Relaxed structures from a DFT study of gaseous PtOF2; name: difluorooxoplatinum

They can include metastable forms and fragments. An ion may have rearranged or come apart. Learned potentials proposed many of the starting structures.

The neutral form of PtOF2 (2 F, 1 O and 1 Pt atoms, triplet), relaxed in ωB97X-D3(BJ):
4
pbc="F F F"
Pt 0.029 0.027 0.222
O -0.189 -0.183 -1.465
F 1.375 1.359 0.293
F -1.215 -1.203 0.95

The cation of PtOF2 (2 F, 1 O and 1 Pt atoms, charge +1, doublet), relaxed in ωB97X-D3(BJ):
4
pbc="F F F"
Pt -0.007 -0.006 -0.049
O -0.238 -0.211 -1.675
F 1.2 1.175 0.575
F -0.956 -0.958 1.149

The anion of PtOF2 (2 F, 1 O and 1 Pt atoms, charge -1, doublet), relaxed in ωB97X-D3(BJ):
4
pbc="F F F"
Pt -0.048 -0.034 -0.322
O -0.302 -0.224 -2.041
F 1.031 0.963 0.965
F -0.681 -0.705 1.399
